Relaxed surfaces of LaVO3 (Pnma)

Miller indices refer to the conventional cell with roughly a = 5.6 Å, b = 7.8 Å, c = 5.6 Å. A slab's termination, or an adsorbate's site, needn't be the most stable one. Unless it was free, the lattice is the bulk crystal's, which may come from another functional.

A (100) slab with CO added as an adsorbate (1 C, 16 La, 49 O and 16 V atoms), relaxed in r2SCAN+U with the first 24 atoms held:
82
Lattice="5.5496 7.9663 0 -5.5496 7.9663 0 0 0 26.2837" pbc="T T F"
O 1.057 4.082 6.808
O -4.488 7.874 6.81
O 0.988 7.865 6.811
O 0.986 12.055 6.816
O -2.429 5.981 7.648
O 3.122 5.974 7.643
La 0.154 1.994 7.67
V 2.653 4.062 7.747
V -2.888 7.897 7.746
V 2.622 7.895 7.727
La 0.092 9.958 7.656
V 2.619 12.025 7.737
O -2.972 9.963 7.839
O 2.449 9.961 7.841
La 0.019 5.961 7.91
La 0.02 13.964 7.897
O -1.185 3.704 8.778
O 4.373 8.249 8.758
O -1.149 8.191 8.872
O -1.168 11.726 8.889
O 1.661 4.236 9.446
O 1.628 7.591 9.403
O 1.618 12.34 9.404
O -3.868 7.738 9.452
La 2.848 9.949 10.277
La -2.681 9.961 10.324
O -0.382 5.917 10.434
O 0.423 9.963 10.441
O -0.371 14.008 10.414
O 0.375 2 10.491
V -0.009 3.99 10.488
V 0.01 7.944 10.483
V -5.548 7.965 10.479
V 0.008 11.98 10.475
La -2.776 6.007 10.731
La 2.785 5.964 10.719
O -1.603 3.696 11.645
O -1.55 8.28 11.646
O 3.96 8.272 11.592
O -1.56 11.657 11.683
O 1.222 4.285 12.132
O 1.19 7.683 12.113
O 1.197 12.267 12.099
O -4.362 7.68 12.172
La -0.002 9.955 13.027
La 0.014 1.983 13.054
O -2.369 6.005 13.301
O 3.171 6.013 13.276
V -2.762 7.975 13.299
V 2.782 7.978 13.276
O 2.396 9.914 13.34
V -2.777 11.941 13.304
V 2.775 11.932 13.275
O -3.149 9.914 13.355
La 0.093 5.975 13.47
La 0.078 13.953 13.473
O -1.095 8.255 14.335
O 4.44 8.251 14.326
O -1.143 3.653 14.35
O -1.149 11.604 14.372
O 1.617 4.232 14.916
O 1.61 12.197 14.885
O -3.939 7.702 15.005
O 1.606 7.692 14.982
O -0.266 5.957 15.926
La -2.742 9.931 15.866
La 2.796 9.936 15.851
O -0.263 13.927 15.938
V -0.139 3.907 16.034
V -0.12 8.04 16.032
V 5.421 8.039 16.031
V -0.135 11.877 16.038
O 0.354 1.989 16.116
La -2.645 5.981 16.106
La 2.887 5.984 16.139
O 0.363 9.954 16.132
O -1.739 3.867 16.96
O -1.746 8.052 16.966
O 3.797 8.067 16.968
O -1.722 11.825 16.981
C 2.261 5.845 19.032
O 2.304 5.767 20.153

A (100) slab with CO added as an adsorbate (1 C, 16 La, 49 O and 16 V atoms), relaxed in r2SCAN+U with the first 24 atoms held:
82
Lattice="5.5496 7.9663 0 -5.5496 7.9663 0 0 0 26.2837" pbc="T T F"
O 1.057 4.082 6.808
O -4.488 7.874 6.81
O 0.988 7.865 6.811
O 0.986 12.055 6.816
O -2.429 5.981 7.648
O 3.122 5.974 7.643
La 0.154 1.994 7.67
V 2.653 4.062 7.747
V -2.888 7.897 7.746
V 2.622 7.895 7.727
La 0.092 9.958 7.656
V 2.619 12.025 7.737
O -2.972 9.963 7.839
O 2.449 9.961 7.841
La 0.019 5.961 7.91
La 0.02 13.964 7.897
O -1.185 3.704 8.778
O 4.373 8.249 8.758
O -1.149 8.191 8.872
O -1.168 11.726 8.889
O 1.661 4.236 9.446
O 1.628 7.591 9.403
O 1.618 12.34 9.404
O -3.868 7.738 9.452
La 2.849 9.949 10.277
La -2.682 9.961 10.326
O -0.382 5.918 10.433
O 0.423 9.963 10.442
O -0.371 14.007 10.416
V 0.001 0 10.479
O 0.374 2 10.492
V -0.009 3.99 10.488
V 0.01 7.945 10.482
V 0.007 11.979 10.474
La -2.774 6.008 10.729
La 2.784 5.964 10.719
O -1.604 3.699 11.643
O -1.549 8.28 11.646
O 3.956 8.267 11.589
O -1.561 11.66 11.684
O 1.222 4.288 12.133
O 1.19 7.68 12.113
O 1.196 12.264 12.096
O -4.361 7.682 12.171
La -0.004 9.954 13.029
La 0.016 1.985 13.061
O -2.375 6.006 13.3
O 3.168 6.011 13.295
V -2.761 7.98 13.301
V 2.781 7.979 13.273
O -3.148 9.914 13.348
O 2.4 9.914 13.339
V -2.777 11.937 13.305
V 2.774 11.933 13.271
La 0.088 5.975 13.466
La 0.08 13.953 13.461
O -1.141 3.671 14.34
O -1.093 8.25 14.335
O 4.442 8.24 14.316
O -1.147 11.604 14.37
O 1.622 4.224 14.921
O 1.611 12.195 14.881
O -3.932 7.712 15.011
O 1.61 7.698 14.982
O -0.255 5.96 15.928
La -2.761 9.935 15.894
La 2.802 9.934 15.853
O -0.256 13.928 15.922
V -0.142 3.91 16.028
V -0.114 8.042 16.029
V 5.42 8.039 16.02
V -0.126 11.876 16.029
O 0.319 1.989 16.072
La -2.64 5.984 16.098
La 2.908 5.984 16.107
O 0.365 9.955 16.135
O -1.745 3.872 16.954
O -1.733 8.049 16.975
O 3.791 8.055 16.955
O -1.709 11.844 16.98
C -2.969 9.975 18.883
O -2.604 9.993 19.948

A (100) slab with CO added as an adsorbate (1 C, 16 La, 49 O and 16 V atoms), relaxed in r2SCAN+U with the first 24 atoms held:
82
Lattice="5.5496 7.9663 0 -5.5496 7.9663 0 0 0 26.2837" pbc="T T F"
O 1.057 4.082 6.808
O -4.488 7.874 6.81
O 0.988 7.865 6.811
O 0.986 12.055 6.816
O -2.429 5.981 7.648
O 3.122 5.974 7.643
La 0.154 1.994 7.67
V 2.653 4.062 7.747
V -2.888 7.897 7.746
V 2.622 7.895 7.727
La 0.092 9.958 7.656
V 2.619 12.025 7.737
O -2.972 9.963 7.839
O 2.449 9.961 7.841
La 0.019 5.961 7.91
La 0.02 13.964 7.897
O -1.185 3.704 8.778
O 4.373 8.249 8.758
O -1.149 8.191 8.872
O -1.168 11.726 8.889
O 1.661 4.236 9.446
O 1.628 7.591 9.403
O 1.618 12.34 9.404
O -3.868 7.738 9.452
La 2.853 9.949 10.278
La -2.685 9.962 10.326
O -0.38 5.918 10.434
O 0.427 9.964 10.441
O -0.371 14.009 10.416
O 0.373 2 10.494
V -0.009 3.988 10.491
V 0.012 7.946 10.483
V -5.547 7.968 10.479
V 0.007 11.98 10.475
La -2.772 6.005 10.724
La 2.783 5.965 10.719
O -1.606 3.701 11.64
O -1.546 8.284 11.645
O 3.966 8.268 11.602
O -1.563 11.659 11.681
O 1.223 4.293 12.131
O 1.196 7.684 12.112
O 1.194 12.263 12.097
O -4.361 7.69 12.165
La 0.007 9.955 13.025
La 0.005 1.97 13.079
O -2.378 6.012 13.286
O 3.173 6.011 13.296
V -2.763 7.979 13.29
V 2.789 7.976 13.281
O 2.412 9.916 13.339
V -2.778 11.938 13.298
V 2.773 11.94 13.272
O -3.155 9.916 13.352
La 0.081 5.976 13.461
La 0.083 13.964 13.463
O -1.138 3.678 14.334
O -1.1 8.259 14.329
O 4.426 8.244 14.368
O -1.15 11.593 14.365
O 1.619 4.233 14.915
O 1.615 12.205 14.882
O -3.961 7.701 14.983
O 1.603 7.688 14.978
La 2.821 9.929 15.841
O -0.272 5.961 15.926
La -2.743 9.942 15.863
O -0.27 13.917 15.903
O 0.321 1.995 16.048
V -0.146 3.924 16.02
V -0.118 8.046 16.022
V -0.128 11.867 16.023
La -2.658 5.995 16.129
La 2.912 5.984 16.092
V 5.491 8.025 16.11
O 0.372 9.954 16.119
O -1.742 3.872 16.948
O 3.801 8.057 16.95
O -1.747 8.063 16.953
O -1.723 11.831 16.959
C -4.812 7.804 17.993
O -4.597 7.699 19.106

A (100) slab (16 La, 48 O and 16 V atoms), relaxed in r2SCAN+U with the first 24 atoms held:
80
Lattice="5.5496 7.9663 0 -5.5496 7.9663 0 0 0 26.2837" pbc="T T F"
O 1.057 4.082 6.808
O -4.488 7.874 6.81
O 0.988 7.865 6.811
O 0.986 12.055 6.816
O -2.429 5.981 7.648
O 3.122 5.974 7.643
La 0.154 1.994 7.67
V 2.653 4.062 7.747
V -2.888 7.897 7.746
V 2.622 7.895 7.727
La 0.092 9.958 7.656
V 2.619 12.025 7.737
O -2.972 9.963 7.839
O 2.449 9.961 7.841
La 0.019 5.961 7.91
La 0.02 13.964 7.897
O -1.185 3.704 8.778
O 4.373 8.249 8.758
O -1.149 8.191 8.872
O -1.168 11.726 8.889
O 1.661 4.236 9.446
O 1.628 7.591 9.403
O 1.618 12.34 9.404
O -3.868 7.738 9.452
La 2.848 9.95 10.277
La -2.681 9.961 10.324
O -0.382 5.918 10.432
O 0.422 9.963 10.442
O -0.371 14.008 10.415
O 0.374 2 10.492
V -0.009 3.991 10.488
V 0.01 7.944 10.483
V -5.548 7.965 10.479
V 0.008 11.98 10.475
La -2.775 6.007 10.73
La 2.784 5.965 10.72
O -1.603 3.697 11.644
O -1.549 8.279 11.646
O 3.958 8.268 11.591
O -1.562 11.66 11.682
O 1.222 4.289 12.132
O 1.191 7.678 12.113
O 1.197 12.266 12.097
O -4.361 7.683 12.171
La -0.001 9.954 13.027
La 0.016 1.984 13.054
O -2.372 6.004 13.299
O 3.173 6.012 13.295
V -2.76 7.975 13.3
V 2.783 7.979 13.276
O 2.397 9.914 13.339
V -2.776 11.94 13.304
V 2.775 11.932 13.276
O -3.148 9.915 13.354
La 0.09 5.975 13.472
La 0.084 13.955 13.469
O -1.142 3.655 14.348
O -1.093 8.252 14.332
O 4.443 8.253 14.323
O -1.147 11.603 14.367
O 1.617 4.23 14.916
O 1.61 12.197 14.885
O -3.937 7.702 15.004
O 1.607 7.691 14.982
O -0.263 5.959 15.931
La -2.744 9.933 15.869
La 2.796 9.936 15.854
O -0.263 13.929 15.928
V -0.141 3.907 16.033
V -0.121 8.039 16.031
V 5.421 8.042 16.027
V -0.134 11.874 16.032
O 0.348 1.989 16.114
La -2.647 5.983 16.114
La 2.903 5.984 16.12
O 0.359 9.953 16.127
O -1.747 3.866 16.955
O -1.749 8.054 16.963
O 3.792 8.058 16.957
O -1.729 11.836 16.966

A (100) slab with H2O added as an adsorbate (2 H, 16 La, 49 O and 16 V atoms), relaxed in r2SCAN+U with the first 24 atoms held:
83
Lattice="5.5496 7.9663 0 -5.5496 7.9663 0 0 0 26.2837" pbc="T T F"
O 1.057 4.082 6.808
O -4.488 7.874 6.81
O 0.988 7.865 6.811
O 0.986 12.055 6.816
O -2.429 5.981 7.648
O 3.122 5.974 7.643
La 0.154 1.994 7.67
V 2.653 4.062 7.747
V -2.888 7.897 7.746
V 2.622 7.895 7.727
La 0.092 9.958 7.656
V 2.619 12.025 7.737
O -2.972 9.963 7.839
O 2.449 9.961 7.841
La 0.019 5.961 7.91
La 0.02 13.964 7.897
O -1.185 3.704 8.778
O 4.373 8.249 8.758
O -1.149 8.191 8.872
O -1.168 11.726 8.889
O 1.661 4.236 9.446
O 1.628 7.591 9.403
O 1.618 12.34 9.404
O -3.868 7.738 9.452
La 2.853 9.947 10.276
La -2.681 9.975 10.322
O -0.372 5.917 10.44
O 0.438 9.96 10.439
O -0.368 14.008 10.425
V 0.001 0.007 10.47
O 0.368 1.999 10.486
V -0.009 3.984 10.492
V 0.018 7.949 10.499
V 0.007 11.971 10.47
La -2.769 6.007 10.717
La 2.788 5.957 10.71
O -1.599 3.692 11.63
O 3.956 8.25 11.598
O -1.526 8.327 11.692
O -1.553 11.644 11.651
O -4.334 7.731 12.13
O 1.171 7.672 12.132
O 1.199 12.241 12.086
O 1.178 4.234 12.184
La 0.007 1.951 13.092
La 0.028 10.005 13.052
V -2.761 3.972 13.247
O -2.364 6.017 13.231
O 3.13 5.971 13.252
V -2.763 8.002 13.278
V 2.78 7.968 13.274
O 2.422 9.907 13.327
V -2.771 11.94 13.308
O -3.136 9.996 13.41
La 0.072 13.964 13.419
La 0.071 5.912 13.477
O -1.14 3.672 14.327
O 4.4 8.199 14.348
O -1.083 11.74 14.288
O -1.213 8.313 14.475
O 1.637 12.273 14.828
O -3.947 7.732 14.875
O 1.597 4.257 15.044
O 1.58 7.624 14.982
O -0.428 5.995 15.933
V -0.061 8.05 15.891
La 2.915 9.888 15.862
O 0.492 10.014 15.904
O -0.197 13.897 15.884
V -0.202 3.985 16.036
La -2.879 9.986 15.954
V -0.094 11.83 15.966
V -0.018 0.038 16.097
O 0.262 2.031 16.053
La -2.828 5.944 16.112
La 3.009 5.956 16.129
O -1.692 11.787 16.932
O -1.833 3.884 16.954
O 3.828 8.003 16.991
O -1.271 8.492 17.339
O -4.026 7.75 17.498
H -1.726 7.957 17.993
H -4.353 7.81 18.401

A (100) slab with H2O added as an adsorbate (2 H, 16 La, 49 O and 16 V atoms), relaxed in r2SCAN+U with the first 24 atoms held:
83
Lattice="5.5496 7.9663 0 -5.5496 7.9663 0 0 0 26.2837" pbc="T T F"
O 1.057 4.082 6.808
O -4.488 7.874 6.81
O 0.988 7.865 6.811
O 0.986 12.055 6.816
O -2.429 5.981 7.648
O 3.122 5.974 7.643
La 0.154 1.994 7.67
V 2.653 4.062 7.747
V -2.888 7.897 7.746
V 2.622 7.895 7.727
La 0.092 9.958 7.656
V 2.619 12.025 7.737
O -2.972 9.963 7.839
O 2.449 9.961 7.841
La 0.019 5.961 7.91
La 0.02 13.964 7.897
O -1.185 3.704 8.778
O 4.373 8.249 8.758
O -1.149 8.191 8.872
O -1.168 11.726 8.889
O 1.661 4.236 9.446
O 1.628 7.591 9.403
O 1.618 12.34 9.404
O -3.868 7.738 9.452
La 2.845 9.949 10.278
La -2.678 9.964 10.323
O -0.381 5.917 10.437
O 0.421 9.964 10.438
O -0.37 14.008 10.411
O 0.376 1.999 10.487
V -0.01 3.989 10.486
V 0.01 7.945 10.482
V -5.548 7.964 10.478
V 0.008 11.981 10.478
La -2.779 6.008 10.732
La 2.789 5.962 10.715
O -1.604 3.698 11.643
O 3.961 8.273 11.588
O -1.548 8.28 11.651
O -1.56 11.654 11.685
O 1.222 4.272 12.135
O 1.19 7.686 12.108
O 1.197 12.276 12.098
O -4.365 7.681 12.178
La 0.021 1.982 13.045
La -0.009 9.947 13.029
O -2.361 6.007 13.3
O 3.171 6.014 13.259
V -2.764 7.975 13.306
V 2.787 7.977 13.268
O 2.389 9.918 13.328
V -2.773 11.942 13.316
V 2.771 11.937 13.269
La 0.098 5.97 13.449
O -3.151 9.914 13.368
La 0.063 13.953 13.482
O -1.149 3.636 14.35
O 4.44 8.263 14.324
O -1.126 8.282 14.372
O -1.141 11.593 14.369
O 1.639 4.237 14.931
O 1.607 12.216 14.886
O -3.933 7.696 15.034
O 1.619 7.684 14.957
La 2.804 9.961 15.826
O -0.265 5.939 15.868
La -2.7 9.906 15.876
O -0.315 13.938 15.937
V -0.12 3.891 16.022
V -0.047 8.028 16.034
V 5.412 8.045 16.032
V -0.144 11.894 16.036
O 0.378 1.984 16.127
La -2.612 5.98 16.092
O 0.378 9.973 16.134
La 2.842 6.006 16.223
O -1.725 3.869 16.961
O 3.78 8.092 16.977
O -1.732 11.828 16.985
O -1.672 8.006 17.057
O 0.847 7.475 18.003
H -0.111 7.516 18.229
H 1.282 8.173 18.509

A (100) slab with H2O added as an adsorbate (2 H, 16 La, 49 O and 16 V atoms), relaxed in r2SCAN+U with the first 24 atoms held:
83
Lattice="5.5496 7.9663 0 -5.5496 7.9663 0 0 0 26.2837" pbc="T T F"
O 1.057 4.082 6.808
O -4.488 7.874 6.81
O 0.988 7.865 6.811
O 0.986 12.055 6.816
O -2.429 5.981 7.648
O 3.122 5.974 7.643
La 0.154 1.994 7.67
V 2.653 4.062 7.747
V -2.888 7.897 7.746
V 2.622 7.895 7.727
La 0.092 9.958 7.656
V 2.619 12.025 7.737
O -2.972 9.963 7.839
O 2.449 9.961 7.841
La 0.019 5.961 7.91
La 0.02 13.964 7.897
O -1.185 3.704 8.778
O 4.373 8.249 8.758
O -1.149 8.191 8.872
O -1.168 11.726 8.889
O 1.661 4.236 9.446
O 1.628 7.591 9.403
O 1.618 12.34 9.404
O -3.868 7.738 9.452
La 2.854 9.948 10.277
La -2.681 9.975 10.322
O -0.373 5.918 10.441
O 0.438 9.959 10.439
O -0.368 14.008 10.425
V 0.001 0.006 10.471
O 0.367 1.999 10.485
V -0.009 3.984 10.493
V 0.018 7.948 10.498
V 0.007 11.972 10.47
La -2.77 6.007 10.718
La 2.788 5.958 10.711
O -1.598 3.692 11.633
O 3.956 8.25 11.597
O -1.527 8.326 11.69
O -1.552 11.645 11.651
O -4.335 7.731 12.133
O 1.172 7.67 12.13
O 1.199 12.241 12.086
O 1.177 4.237 12.183
La 0.027 10.004 13.048
La 0.004 1.951 13.089
O -2.365 6.018 13.231
V -2.762 3.974 13.25
O 3.132 5.97 13.255
V -2.762 8.002 13.279
V 2.779 7.97 13.275
O 2.42 9.907 13.327
V -2.771 11.94 13.308
O -3.139 9.996 13.405
La 0.072 13.962 13.421
La 0.069 5.914 13.476
O -1.14 3.67 14.327
O 4.401 8.202 14.347
O -1.09 11.729 14.293
O -1.205 8.314 14.467
O 1.636 12.275 14.831
O -3.941 7.733 14.882
O 1.598 4.254 15.044
O 1.578 7.629 14.981
O -0.424 5.993 15.932
V -0.062 8.05 15.895
La 2.914 9.891 15.863
La -2.88 10.001 15.948
O 0.491 10.015 15.927
O -0.207 13.897 15.874
V -0.202 3.984 16.037
V -0.091 11.832 15.973
V -0.019 0.036 16.094
O 0.265 2.032 16.058
La -2.825 5.951 16.123
La 3.006 5.957 16.128
O -1.692 11.793 16.938
O -1.835 3.888 16.955
O 3.822 8.004 16.987
O -1.318 8.474 17.319
O -4.065 7.706 17.52
H -1.76 7.962 17.999
H -4.431 7.736 18.408

A (100) slab (16 La, 48 O and 16 V atoms), relaxed in r2SCAN+U with the first 24 atoms held:
80
Lattice="5.5496 7.9663 0 -5.5496 7.9663 0 0 0 26.2837" pbc="T T F"
O 1.057 4.082 6.808
O -4.488 7.874 6.81
O 0.988 7.865 6.811
O 0.986 12.055 6.816
O -2.429 5.981 7.648
O 3.122 5.974 7.643
La 0.154 1.994 7.67
V 2.653 4.062 7.747
V -2.888 7.897 7.746
V 2.622 7.895 7.727
La 0.092 9.958 7.656
V 2.619 12.025 7.737
O -2.972 9.963 7.839
O 2.449 9.961 7.841
La 0.019 5.961 7.91
La 0.02 13.964 7.897
O -1.185 3.704 8.778
O 4.373 8.249 8.758
O -1.149 8.191 8.872
O -1.168 11.726 8.889
O 1.661 4.236 9.446
O 1.628 7.591 9.403
O 1.618 12.34 9.404
O -3.868 7.738 9.452
La -2.679 9.97 10.322
La 2.848 9.95 10.276
O -0.381 5.918 10.43
O 0.422 9.955 10.442
O -0.372 14.008 10.419
V 0.001 0.003 10.474
O 0.375 2.002 10.492
V -0.009 3.995 10.492
V 0.011 7.939 10.488
V 0.007 11.975 10.471
La -2.781 6 10.74
La 2.789 5.96 10.713
O -1.597 3.69 11.646
O 3.953 8.263 11.59
O -1.566 8.275 11.676
O -1.546 11.653 11.654
O -4.323 7.673 12.127
O 1.179 7.671 12.117
O 1.208 12.259 12.092
O 1.18 4.278 12.176
La -0.005 9.983 13.029
La 0.014 1.978 13.053
V 2.775 3.986 13.298
O -2.352 5.975 13.325
O 3.15 5.982 13.275
V -2.767 7.992 13.303
V 2.769 7.976 13.272
O 2.395 9.899 13.336
V 2.784 11.924 13.275
O -3.148 10.022 13.355
La 0.095 13.949 13.449
La 0.075 5.968 13.492
O 4.442 8.211 14.311
O -1.1 11.71 14.33
O -1.151 3.612 14.358
O -1.15 8.358 14.372
O -3.929 7.747 14.905
O 1.616 12.18 14.876
O 1.597 4.267 15.013
O 1.59 7.683 14.986
O -0.326 5.976 15.927
La 2.787 9.945 15.856
La -2.748 9.982 15.872
O -0.197 13.947 15.932
V -0.155 3.912 16.037
V -0.153 8.04 16.037
V 5.428 8.048 16.019
V -0.115 11.88 16.027
O 0.345 1.992 16.118
La -2.683 5.976 16.114
La 2.928 5.982 16.102
O 0.35 9.965 16.13
O -1.792 3.88 16.952
O -1.781 8.069 16.96
O 3.827 8.07 16.954
O -1.711 11.86 16.967
